Relaxed structures from a DFT study of H at the coincidence interface of Mo(110) with β-Si3N4(0001)

They can include metastable forms and reference structures, such as a clean host or a free molecule. Learned potentials proposed many of the starting structures, and made any amorphous part.

A periodic cell (HMo90N64Si48), relaxed in r2SCAN with the first 43 atoms held:
203
Lattice="0 7.7175 0 -13.6428 0 0 -1.589 -1.1952 25.0863" pbc="T T T"
Mo -8.42 0.877 0.298
Mo -11.044 1.123 0.42
Mo -5.679 1.087 0.377
Mo -12.134 3.573 0.398
Mo -6.43 3.648 0.365
Mo -1.152 3.65 0.389
Mo -9.145 3.692 0.401
Mo -12.894 6.326 0.419
Mo -1.97 6.362 0.403
Mo -0.095 1.065 0.539
Mo -3.803 3.901 0.468
Mo -4.747 6.328 0.488
Mo -2.956 1.171 0.599
Mo -10.226 6.048 0.669
Mo -7.429 6.262 0.733
N -11.529 1.501 22.033
N -2.222 1.028 22.066
N -6.637 1.457 22.091
Si -14.833 2.458 22.116
N -9.056 4.964 22.099
N -4.761 5.199 22.065
N -13.46 5.405 22.12
Si -10.848 -0.092 22.189
Si -8.401 1.648 22.213
Si -4.013 3.615 22.18
N -2.261 3.849 22.215
Si -1.586 5.47 22.223
Si -7.99 6.339 22.232
N -9.079 0.025 22.329
N -4.514 -0.034 23.431
Si -12.052 2.371 23.426
N -13.751 2.521 23.428
Si -2.784 0.249 23.51
Si -5.623 1.343 23.496
Si -12.49 5.491 23.542
Si -5.175 6.053 23.508
N -11.491 -0.788 23.635
N -8.998 2.539 23.582
N -4.45 2.666 23.573
N -11.335 4.028 23.596
Si -9.538 4.213 23.588
N -6.906 6.341 23.62
N -2.11 6.243 23.74
Mo -10.158 2.357 2.577
Mo -7.413 2.4 2.602
Mo -0.174 4.974 2.603
Mo -11.987 7.515 2.643
Mo -6.504 -0.107 2.719
Mo -12.908 2.392 2.697
Mo -4.706 2.438 2.676
Mo -1.976 2.445 2.658
Mo -11.084 4.908 2.682
Mo -8.315 4.924 2.745
Mo -5.597 4.966 2.723
Mo -2.887 5.011 2.678
Mo -9.252 7.547 2.682
Mo -1.076 7.536 2.672
Mo -3.813 7.555 2.68
Mo -13.812 1.115 4.889
Mo -11.079 1.1 4.893
Mo -8.359 1.111 4.884
Mo -5.611 1.122 4.889
Mo -2.887 1.118 4.91
Mo -11.998 3.664 4.89
Mo -9.259 3.663 4.887
Mo -6.518 3.676 4.91
Mo -3.783 3.693 4.911
Mo -1.075 3.699 4.905
Mo -10.177 6.25 4.898
Mo -12.898 6.25 4.887
Mo -7.439 6.255 4.917
Mo -4.713 6.256 4.916
Mo -1.978 6.264 4.909
Mo -12.001 -0.177 7.116
Mo -9.26 -0.173 7.106
Mo -6.524 -0.17 7.142
Mo -3.788 -0.165 7.14
Mo -1.079 -0.167 7.134
Mo -12.907 2.401 7.123
Mo -10.172 2.392 7.104
Mo -7.429 2.407 7.114
Mo -4.7 2.412 7.128
Mo -1.987 2.41 7.14
Mo -13.815 4.968 7.147
Mo -11.089 4.96 7.117
Mo -8.354 4.969 7.116
Mo -5.599 4.982 7.142
Mo -2.889 4.99 7.159
Mo -11.092 1.125 9.318
Mo -8.348 1.125 9.317
Mo -5.631 1.062 9.32
Mo -9.259 3.674 9.328
Mo -6.538 3.707 9.31
Mo -10.176 6.226 9.338
Mo -7.445 6.247 9.336
Mo -12.896 6.255 9.33
Mo -2.906 1.099 9.373
Mo -13.84 1.16 9.363
Mo -11.968 3.661 9.374
Mo -3.79 3.701 9.399
Mo -1.087 3.703 9.392
Mo -4.731 6.257 9.431
Mo -2.012 6.271 9.426
Mo -9.217 -0.151 11.399
Mo -4.756 2.432 11.39
Mo -1.058 -0.178 11.546
Mo -12.032 -0.149 11.467
Mo -7.456 2.385 11.495
Mo -8.37 4.857 11.546
Mo -13.604 4.967 11.494
Mo -6.514 -0.093 11.624
Mo -10.23 2.345 11.595
Mo -12.906 2.35 11.587
Mo -11 5.019 11.58
Mo -5.675 5.13 11.627
Mo -2.068 2.282 11.727
Mo -2.888 5.003 11.685
Mo -3.819 -0.055 11.789
H -6.066 3.387 12.362
N -2.35 0.676 13.133
N -11.554 1.405 13.35
N -2.332 3.634 13.378
N -6.819 1.275 13.464
Si -4.064 3.493 13.513
N -9.116 4.968 13.528
N -4.615 5.164 13.497
Si -1.341 6.095 13.471
Si -10.911 -0.316 13.572
Si -8.549 1.575 13.589
Si -14.28 3.345 13.595
Si -8.007 6.328 13.57
N -9.182 -0.06 13.657
N -13.655 4.999 13.789
N -4.589 0.006 14.692
Si -2.83 0.252 14.805
Si -5.706 1.382 14.828
N -11.357 3.844 14.845
Si -5.231 6.079 14.843
Si -12.034 2.216 14.858
Si -9.607 4.066 14.904
N -13.772 2.458 14.984
N -8.918 2.464 15.019
N -4.615 2.754 14.975
Si -12.435 5.206 15.016
N -6.994 6.248 14.981
N -2.023 6.437 15.002
N -11.452 6.647 15.029
N -2.322 1.082 16.282
N -11.581 1.391 16.34
N -6.624 1.417 16.344
Si -1.221 2.453 16.332
N -2.273 3.875 16.284
N -4.765 5.272 16.337
Si -10.85 -0.207 16.425
N -9.09 -0.022 16.398
Si -8.381 1.596 16.419
Si -4.042 3.662 16.357
N -9.108 4.89 16.376
N -13.43 5.287 16.449
Si -1.548 5.483 16.38
Si -8.028 6.281 16.403
N -4.562 0.01 17.731
Si -2.805 0.209 17.744
Si -5.612 1.428 17.771
Si -12.108 2.261 17.763
N -13.88 2.403 17.781
N -8.86 2.464 17.849
N -4.549 2.838 17.805
N -11.386 3.872 17.797
Si -9.619 4.058 17.818
Si -5.276 6.113 17.779
N -7.041 6.273 17.841
N -2.046 6.332 17.819
Si -12.431 5.292 17.863
N -11.364 6.698 17.873
N -2.286 1.03 19.201
N -11.601 1.435 19.213
N -6.595 1.458 19.227
Si -1.226 2.443 19.219
N -2.27 3.865 19.239
N -4.791 5.262 19.223
Si -10.838 -0.156 19.294
N -9.079 0.019 19.319
Si -8.359 1.628 19.293
Si -4.03 3.669 19.252
N -9.097 4.904 19.253
N -13.431 5.342 19.288
Si -1.561 5.479 19.278
Si -8.033 6.312 19.293
Si -2.799 0.19 20.648
Si -12.101 2.319 20.624
N -13.866 2.447 20.642
N -11.357 -0.966 20.748
N -4.56 0.002 20.675
Si -5.606 1.426 20.664
N -8.861 2.481 20.728
N -4.521 2.812 20.691
N -11.381 3.93 20.715
Si -9.603 4.086 20.705
Si -12.427 5.35 20.71
Si -5.278 6.103 20.668
N -7.036 6.308 20.73
N -2.073 6.305 20.731

A periodic cell (HMo89N64Si48), relaxed in r2SCAN with the first 43 atoms held:
202
Lattice="0 7.7175 0 -13.6428 0 0 -1.589 -1.1952 25.0863" pbc="T T T"
Mo -8.42 0.877 0.298
Mo -11.044 1.123 0.42
Mo -5.679 1.087 0.377
Mo -12.134 3.573 0.398
Mo -6.43 3.648 0.365
Mo -1.152 3.65 0.389
Mo -9.145 3.692 0.401
Mo -12.894 6.326 0.419
Mo -1.97 6.362 0.403
Mo -0.095 1.065 0.539
Mo -3.803 3.901 0.468
Mo -4.747 6.328 0.488
Mo -2.956 1.171 0.599
Mo -10.226 6.048 0.669
Mo -7.429 6.262 0.733
N -11.529 1.501 22.033
N -2.222 1.028 22.066
N -6.637 1.457 22.091
Si -14.833 2.458 22.116
N -9.056 4.964 22.099
N -4.761 5.199 22.065
N -13.46 5.405 22.12
Si -10.848 -0.092 22.189
Si -8.401 1.648 22.213
Si -4.013 3.615 22.18
N -2.261 3.849 22.215
Si -1.586 5.47 22.223
Si -7.99 6.339 22.232
N -9.079 0.025 22.329
N -4.514 -0.034 23.431
Si -12.052 2.371 23.426
N -13.751 2.521 23.428
Si -2.784 0.249 23.51
Si -5.623 1.343 23.496
Si -12.49 5.491 23.542
Si -5.175 6.053 23.508
N -11.491 -0.788 23.635
N -8.998 2.539 23.582
N -4.45 2.666 23.573
N -11.335 4.028 23.596
Si -9.538 4.213 23.588
N -6.906 6.341 23.62
N -2.11 6.243 23.74
Mo -10.158 2.354 2.579
Mo -7.413 2.397 2.602
Mo -0.174 4.973 2.606
Mo -11.986 7.513 2.645
Mo -6.501 -0.112 2.725
Mo -12.909 2.389 2.704
Mo -4.704 2.433 2.681
Mo -1.977 2.442 2.662
Mo -11.084 4.907 2.687
Mo -8.312 4.92 2.749
Mo -5.597 4.96 2.727
Mo -2.888 5.007 2.685
Mo -9.253 7.543 2.686
Mo -1.077 7.534 2.677
Mo -3.81 7.551 2.684
Mo -13.814 1.111 4.895
Mo -11.078 1.093 4.899
Mo -8.358 1.103 4.887
Mo -5.61 1.113 4.892
Mo -2.885 1.112 4.924
Mo -11.998 3.659 4.897
Mo -9.259 3.655 4.891
Mo -6.511 3.667 4.922
Mo -3.782 3.686 4.924
Mo -1.076 3.692 4.916
Mo -12.905 6.246 4.9
Mo -10.179 6.244 4.901
Mo -7.438 6.247 4.922
Mo -4.71 6.25 4.926
Mo -1.978 6.255 4.921
Mo -12.003 -0.19 7.125
Mo -9.256 -0.183 7.115
Mo -6.518 -0.181 7.149
Mo -12.915 2.387 7.131
Mo -10.172 2.384 7.109
Mo -7.427 2.399 7.12
Mo -11.091 4.953 7.123
Mo -8.358 4.96 7.119
Mo -5.6 4.968 7.146
Mo -3.786 -0.179 7.158
Mo -1.088 -0.187 7.166
Mo -4.683 2.395 7.152
Mo -1.987 2.394 7.158
Mo -13.818 4.952 7.163
Mo -2.889 4.973 7.165
Mo -11.089 1.124 9.316
Mo -8.344 1.104 9.319
Mo -5.636 1.054 9.318
Mo -9.258 3.677 9.335
Mo -6.542 3.675 9.3
Mo -13.838 1.139 9.378
Mo -2.893 1.077 9.435
Mo -11.969 3.648 9.379
Mo -3.8 3.673 9.44
Mo -1.079 3.686 9.398
Mo -10.176 6.215 9.351
Mo -7.432 6.229 9.355
Mo -4.741 6.242 9.448
Mo -12.901 6.251 9.35
Mo -2.005 6.253 9.484
H -3.44 5.311 10.515
Mo -9.201 -0.16 11.4
Mo -4.788 2.373 11.427
Mo -12.024 -0.132 11.45
Mo -7.432 2.415 11.476
Mo -13.571 4.985 11.532
Mo -1.098 -0.209 11.641
Mo -6.509 -0.076 11.618
Mo -12.913 2.335 11.583
Mo -10.21 2.352 11.582
Mo -8.297 4.858 11.565
Mo -11.034 5.016 11.591
Mo -2.049 2.27 11.707
Mo -5.687 4.992 11.651
Mo -3.823 -0.055 11.761
N -2.341 0.732 13.159
N -11.552 1.435 13.351
N -6.762 1.379 13.418
Si -4.015 3.689 13.423
N -2.268 3.965 13.383
N -9.123 4.997 13.52
N -4.729 5.295 13.453
Si -1.636 5.678 13.465
Si -10.904 -0.272 13.565
Si -8.519 1.621 13.569
Si -14.268 3.299 13.578
Si -8.023 6.361 13.578
N -9.169 -0.013 13.657
N -13.654 4.982 13.765
N -4.59 0.059 14.716
Si -2.813 0.239 14.787
Si -5.66 1.467 14.799
N -11.363 3.876 14.839
Si -12.029 2.243 14.861
N -4.555 2.846 14.881
Si -9.613 4.096 14.9
Si -5.268 6.146 14.86
N -13.774 2.454 14.989
N -8.909 2.498 15.004
Si -12.453 5.241 14.993
N -7.019 6.304 14.989
N -2.102 6.374 14.975
N -11.45 6.677 15.015
N -2.3 1.06 16.274
N -11.575 1.418 16.34
N -6.603 1.481 16.313
Si -1.222 2.448 16.337
Si -4.035 3.693 16.323
N -2.264 3.875 16.297
N -4.778 5.298 16.325
Si -10.85 -0.182 16.419
N -9.09 0.015 16.399
Si -8.368 1.632 16.405
N -9.114 4.918 16.375
N -13.436 5.32 16.435
Si -1.558 5.488 16.38
Si -8.041 6.314 16.41
N -4.564 0.025 17.732
Si -2.805 0.213 17.74
Si -5.606 1.45 17.754
Si -12.106 2.279 17.765
N -13.877 2.411 17.783
N -8.855 2.487 17.841
N -4.541 2.856 17.775
N -11.388 3.891 17.794
Si -9.621 4.078 17.815
Si -5.279 6.129 17.778
N -7.045 6.296 17.841
N -2.052 6.335 17.82
Si -12.434 5.312 17.851
N -11.364 6.717 17.864
N -2.286 1.034 19.199
N -11.597 1.448 19.212
N -6.592 1.473 19.214
Si -1.226 2.448 19.22
Si -4.029 3.675 19.238
N -2.269 3.87 19.24
N -4.794 5.267 19.217
Si -10.838 -0.144 19.29
N -9.078 0.032 19.318
Si -8.357 1.643 19.284
N -9.1 4.918 19.254
N -13.431 5.353 19.281
Si -1.562 5.483 19.277
Si -8.034 6.325 19.294
Si -2.799 0.193 20.646
Si -12.1 2.324 20.625
N -13.866 2.45 20.643
N -11.358 -0.96 20.744
N -4.561 0.005 20.674
Si -5.606 1.431 20.657
N -8.858 2.487 20.726
N -4.521 2.817 20.682
N -11.381 3.935 20.714
Si -9.603 4.091 20.703
Si -12.427 5.356 20.706
Si -5.278 6.105 20.667
N -7.036 6.313 20.731
N -2.074 6.307 20.731

A slab (HMo90N64Si48), relaxed in r2SCAN with the first 43 atoms held:
203
Lattice="0 7.7175 0 -13.6428 0 0 0 0 36.51" pbc="T T F"
N -2.222 1.028 15.489
N -11.529 1.501 15.456
N -6.637 1.457 15.515
Si -1.19 2.458 15.539
N -9.056 4.964 15.523
N -4.761 5.199 15.489
N -13.46 5.405 15.544
Si -8.401 1.648 15.637
Si -4.013 3.615 15.604
N -2.261 3.849 15.639
Si -1.586 5.47 15.646
Si -10.848 7.625 15.613
Si -7.99 6.339 15.655
N -9.079 0.025 15.752
Si -12.052 2.371 16.849
Si -2.784 0.249 16.934
Si -5.623 1.343 16.92
N -0.108 2.521 16.851
Si -5.175 6.053 16.932
N -4.514 7.683 16.855
N -8.998 2.539 17.006
N -4.45 2.666 16.996
N -11.335 4.028 17.02
Si -9.538 4.213 17.011
Si -12.49 5.491 16.966
N -6.906 6.341 17.044
N -11.491 6.929 17.059
N -2.11 6.243 17.164
Mo -10.009 7.399 18.808
Mo -0.08 2.378 18.908
Mo -10.734 2.497 18.911
Mo -8.019 2.453 18.875
Mo -2.741 2.455 18.899
Mo -0.84 5.131 18.929
Mo -3.559 5.167 18.913
Mo -12.633 7.645 18.93
Mo -7.268 7.608 18.887
Mo -5.392 2.706 18.978
Mo -6.336 5.132 18.998
Mo -1.684 7.586 19.049
Mo -4.545 7.692 19.109
Mo -11.815 4.852 19.179
Mo -9.018 5.067 19.243
H -2.394 0.33 5.824
N -9.149 0.029 6.705
N -2.466 4.28 6.669
N -2.198 7.591 6.7
N -5.05 5.365 6.823
N -11.534 1.455 6.886
N -6.728 1.525 6.894
N -9.182 4.927 6.916
Si -10.961 7.646 6.9
Si -4.12 4.087 7.068
Si -1.749 5.975 7.065
Si -8.36 6.283 7.148
Si -8.318 1.474 7.154
N -0.22 5.138 7.28
Si -1.169 3.74 7.689
N -4.687 0.075 8.248
Si -5.707 1.507 8.213
Si -12.098 2.265 8.214
N -4.486 2.86 8.227
Si -5.437 6.175 8.233
Si -2.963 0.08 8.323
N -0.266 2.463 8.325
N -11.467 3.908 8.267
Si -9.694 4.088 8.271
N -11.451 6.713 8.345
N -8.992 2.458 8.382
Si -12.483 5.31 8.386
N -7.171 6.395 8.383
N -2.289 6.271 8.657
N -2.161 3.82 9.509
N -2.338 0.994 9.723
N -11.687 1.444 9.748
Si -4.083 3.703 9.723
N -4.893 5.266 9.725
N -9.153 0.038 9.772
N -6.625 1.55 9.76
Si -8.406 1.656 9.829
Si -1.207 2.291 9.787
N -9.163 4.894 9.792
Si -8.132 6.316 9.848
Si -10.928 7.581 9.785
N -13.425 5.376 9.889
Si -1.521 5.491 9.928
N -4.598 0.001 11.177
Si -2.85 0.169 11.215
Si -5.623 1.446 11.179
Si -12.116 2.284 11.192
N -0.256 2.375 11.213
N -4.498 2.84 11.168
N -11.413 3.895 11.238
Si -9.652 4.081 11.242
Si -5.335 6.11 11.195
N -7.093 6.307 11.247
N -8.892 2.489 11.265
Si -12.421 5.331 11.294
N -2.085 6.293 11.33
N -11.375 6.741 11.26
N -2.301 1.016 12.634
N -11.605 1.454 12.633
N -6.595 1.493 12.636
N -2.271 3.856 12.625
N -4.828 5.249 12.628
N -9.086 0.039 12.722
Si -8.367 1.649 12.707
Si -1.24 2.424 12.657
Si -4.037 3.674 12.657
N -9.117 4.919 12.677
N -13.429 5.352 12.72
Si -8.057 6.326 12.722
Si -10.845 7.583 12.7
Si -1.551 5.464 12.759
Si -2.814 0.186 14.093
Si -5.612 1.43 14.088
Si -12.098 2.325 14.056
N -0.227 2.447 14.059
N -8.861 2.488 14.145
N -4.517 2.812 14.094
N -11.382 3.934 14.141
Si -9.606 4.091 14.135
Si -12.42 5.357 14.145
Si -5.29 6.097 14.094
N -7.045 6.314 14.142
N -4.57 7.715 14.093
N -2.088 6.298 14.173
N -11.356 6.761 14.154
Mo -11.741 1.158 21.086
Mo -9.004 1.204 21.108
Mo -1.759 3.777 21.105
Mo -13.568 6.318 21.148
Mo -6.293 1.242 21.184
Mo -3.562 1.246 21.161
Mo -0.847 1.193 21.206
Mo -12.669 3.71 21.192
Mo -7.19 3.771 21.231
Mo -4.474 3.814 21.183
Mo -10.84 6.348 21.189
Mo -2.662 6.339 21.18
Mo -8.093 6.415 21.232
Mo -5.404 6.362 21.187
Mo -9.903 3.727 21.253
Mo -13.573 2.466 23.394
Mo -10.839 2.47 23.404
Mo -8.106 2.481 23.421
Mo -5.372 2.494 23.407
Mo -2.655 2.499 23.402
Mo -11.759 5.056 23.41
Mo -9.029 5.065 23.43
Mo -6.299 5.06 23.419
Mo -3.564 5.068 23.401
Mo -0.835 5.052 23.394
Mo -12.654 7.62 23.406
Mo -9.943 7.638 23.399
Mo -7.205 7.644 23.4
Mo -4.472 7.641 23.414
Mo -1.747 7.633 23.391
Mo -11.753 1.197 25.629
Mo -9.022 1.202 25.642
Mo -6.293 1.207 25.641
Mo -3.561 1.205 25.629
Mo -0.835 1.202 25.624
Mo -12.66 3.771 25.631
Mo -9.934 3.771 25.634
Mo -7.201 3.776 25.643
Mo -4.472 3.779 25.641
Mo -1.744 3.773 25.627
Mo -13.573 6.345 25.629
Mo -10.842 6.347 25.643
Mo -2.652 6.347 25.633
Mo -8.115 6.352 25.645
Mo -5.382 6.355 25.639
Mo -13.571 2.487 27.87
Mo -10.843 2.49 27.879
Mo -8.116 2.489 27.879
Mo -5.381 2.487 27.878
Mo -2.653 2.487 27.873
Mo -11.754 5.059 27.873
Mo -9.022 5.064 27.882
Mo -6.293 5.061 27.88
Mo -3.564 5.06 27.874
Mo -0.836 5.06 27.875
Mo -12.663 7.634 27.875
Mo -9.936 7.633 27.878
Mo -7.203 7.636 27.881
Mo -4.475 7.632 27.877
Mo -1.747 7.633 27.874
Mo -11.756 1.203 30.003
Mo -9.025 1.205 30.005
Mo -6.293 1.201 30.003
Mo -3.561 1.203 30.005
Mo -0.836 1.204 30.003
Mo -12.66 3.776 30.005
Mo -9.936 3.774 30.005
Mo -7.202 3.776 30.004
Mo -4.469 3.776 30.003
Mo -1.742 3.776 29.999
Mo -13.572 6.347 30.002
Mo -10.843 6.35 30.006
Mo -8.116 6.346 30.005
Mo -5.383 6.348 30.004
Mo -2.654 6.349 30.001

A slab (HMo90N64Si48), relaxed in r2SCAN with the first 43 atoms held:
203
Lattice="0 7.7175 0 -13.6428 0 0 0 0 36.51" pbc="T T F"
N -2.222 1.028 15.489
N -11.529 1.501 15.456
N -6.637 1.457 15.515
Si -1.19 2.458 15.539
N -9.056 4.964 15.523
N -4.761 5.199 15.489
N -13.46 5.405 15.544
Si -8.401 1.648 15.637
Si -4.013 3.615 15.604
N -2.261 3.849 15.639
Si -1.586 5.47 15.646
Si -10.848 7.625 15.613
Si -7.99 6.339 15.655
N -9.079 0.025 15.752
Si -12.052 2.371 16.849
Si -2.784 0.249 16.934
Si -5.623 1.343 16.92
N -0.108 2.521 16.851
Si -5.175 6.053 16.932
N -4.514 7.683 16.855
N -8.998 2.539 17.006
N -4.45 2.666 16.996
N -11.335 4.028 17.02
Si -9.538 4.213 17.011
Si -12.49 5.491 16.966
N -6.906 6.341 17.044
N -11.491 6.929 17.059
N -2.11 6.243 17.164
Mo -10.009 7.399 18.808
Mo -0.08 2.378 18.908
Mo -10.734 2.497 18.911
Mo -8.019 2.453 18.875
Mo -2.741 2.455 18.899
Mo -0.84 5.131 18.929
Mo -3.559 5.167 18.913
Mo -12.633 7.645 18.93
Mo -7.268 7.608 18.887
Mo -5.392 2.706 18.978
Mo -6.336 5.132 18.998
Mo -1.684 7.586 19.049
Mo -4.545 7.692 19.109
Mo -11.815 4.852 19.179
Mo -9.018 5.067 19.243
N -2.41 3.795 6.497
N -9.098 0.029 6.713
N -1.874 0.228 6.807
N -11.558 1.437 6.895
N -6.64 1.445 6.903
N -9.15 4.947 6.907
N -4.886 5.223 6.893
Si -10.786 0.058 7.145
Si -8.218 1.483 7.145
Si -3.953 3.921 7.079
N -0.085 5.213 7.129
Si -8.269 6.264 7.15
Si -1.349 6.431 7.173
Si -0.992 3.717 7.252
N -4.593 0.026 8.236
Si -5.609 1.452 8.236
Si -12.099 2.283 8.239
Si -5.3 6.111 8.23
Si -2.848 0.13 8.268
N -0.217 2.624 8.312
N -4.47 2.808 8.322
N -11.4 3.899 8.256
Si -9.632 4.082 8.262
N -11.386 6.698 8.35
N -8.932 2.447 8.364
Si -12.441 5.278 8.379
N -7.087 6.366 8.372
N -2.232 6.223 8.601
N -2.277 1.004 9.722
Si -1.247 2.4 9.744
N -2.271 3.824 9.748
N -9.125 0.025 9.76
N -11.676 1.431 9.753
N -6.596 1.494 9.769
Si -8.353 1.641 9.827
Si -4.068 3.679 9.781
N -9.121 4.884 9.785
N -4.857 5.258 9.765
N -13.419 5.353 9.848
Si -8.071 6.301 9.833
Si -10.896 7.574 9.832
Si -1.565 5.426 9.913
N -4.567 0.004 11.194
Si -2.807 0.184 11.187
Si -5.607 1.429 11.199
Si -12.131 2.286 11.191
N -0.251 2.417 11.191
N -4.537 2.831 11.228
N -11.396 3.889 11.229
Si -9.633 4.071 11.231
Si -5.298 6.115 11.199
N -8.873 2.476 11.256
Si -12.431 5.311 11.272
N -7.071 6.307 11.255
N -2.059 6.304 11.318
N -11.371 6.725 11.268
N -2.283 1.023 12.634
N -11.609 1.448 12.632
Si -1.235 2.44 12.641
N -4.817 5.254 12.648
N -9.089 0.032 12.725
N -6.601 1.466 12.653
Si -8.361 1.639 12.706
Si -4.037 3.67 12.676
N -2.274 3.861 12.685
N -9.107 4.912 12.673
N -13.426 5.346 12.71
Si -1.559 5.468 12.746
Si -8.046 6.323 12.715
Si -10.847 7.578 12.706
Si -12.103 2.324 14.05
N -4.564 0 14.108
Si -2.804 0.191 14.077
Si -5.608 1.426 14.087
N -0.224 2.45 14.062
N -8.862 2.483 14.147
N -4.523 2.81 14.117
N -11.38 3.932 14.144
Si -9.604 4.088 14.126
Si -12.423 5.352 14.132
Si -5.284 6.102 14.091
N -7.044 6.314 14.15
N -2.078 6.306 14.178
N -11.358 6.758 14.162
Mo -11.742 1.157 21.086
Mo -9.004 1.202 21.11
Mo -1.758 3.776 21.106
Mo -13.569 6.318 21.149
Mo -6.293 1.241 21.183
Mo -3.561 1.245 21.162
Mo -0.847 1.193 21.208
Mo -12.669 3.71 21.194
Mo -7.189 3.77 21.233
Mo -4.473 3.813 21.184
Mo -10.841 6.347 21.191
Mo -2.661 6.338 21.179
Mo -8.093 6.414 21.231
Mo -5.403 6.361 21.187
Mo -9.903 3.725 21.252
Mo -13.573 2.465 23.396
Mo -10.84 2.469 23.404
Mo -8.106 2.48 23.421
Mo -5.371 2.493 23.407
Mo -2.655 2.499 23.403
Mo -11.759 5.054 23.411
Mo -9.028 5.064 23.43
Mo -6.298 5.059 23.418
Mo -3.563 5.067 23.402
Mo -0.836 5.052 23.395
Mo -12.655 7.618 23.407
Mo -9.943 7.636 23.399
Mo -7.205 7.643 23.399
Mo -4.471 7.639 23.414
Mo -1.747 7.632 23.393
Mo -11.754 1.196 25.629
Mo -9.022 1.2 25.64
Mo -6.293 1.206 25.638
Mo -3.561 1.204 25.629
Mo -0.836 1.201 25.626
Mo -12.661 3.77 25.633
Mo -9.934 3.77 25.634
Mo -7.201 3.775 25.642
Mo -4.472 3.778 25.64
Mo -1.745 3.772 25.631
Mo -13.574 6.344 25.633
Mo -10.843 6.346 25.643
Mo -2.651 6.345 25.637
Mo -8.115 6.35 25.643
Mo -5.381 6.353 25.638
Mo -13.571 2.481 27.872
Mo -10.845 2.488 27.877
Mo -8.116 2.486 27.876
Mo -5.379 2.488 27.876
Mo -2.655 2.481 27.868
Mo -11.752 5.055 27.875
Mo -9.021 5.061 27.881
Mo -6.294 5.061 27.876
Mo -3.565 5.063 27.883
Mo -0.835 5.057 27.885
Mo -12.656 7.632 27.872
Mo -9.936 7.631 27.874
Mo -7.203 7.635 27.879
Mo -4.479 7.634 27.873
Mo -1.749 7.632 27.881
Mo -11.753 1.18 30.004
Mo -9.025 1.199 30.003
Mo -6.291 1.202 30.001
Mo -3.556 1.211 30.004
Mo -0.84 1.213 30.002
Mo -12.626 3.752 30.002
Mo -9.93 3.767 30.009
Mo -7.203 3.774 30.003
Mo -4.478 3.785 30.002
Mo -1.735 3.769 30.027
Mo -13.559 6.334 30.03
Mo -10.845 6.342 30.011
Mo -8.116 6.34 30.003
Mo -5.386 6.347 30.006
Mo -2.677 6.366 30.017
H -1.361 5.435 31.105
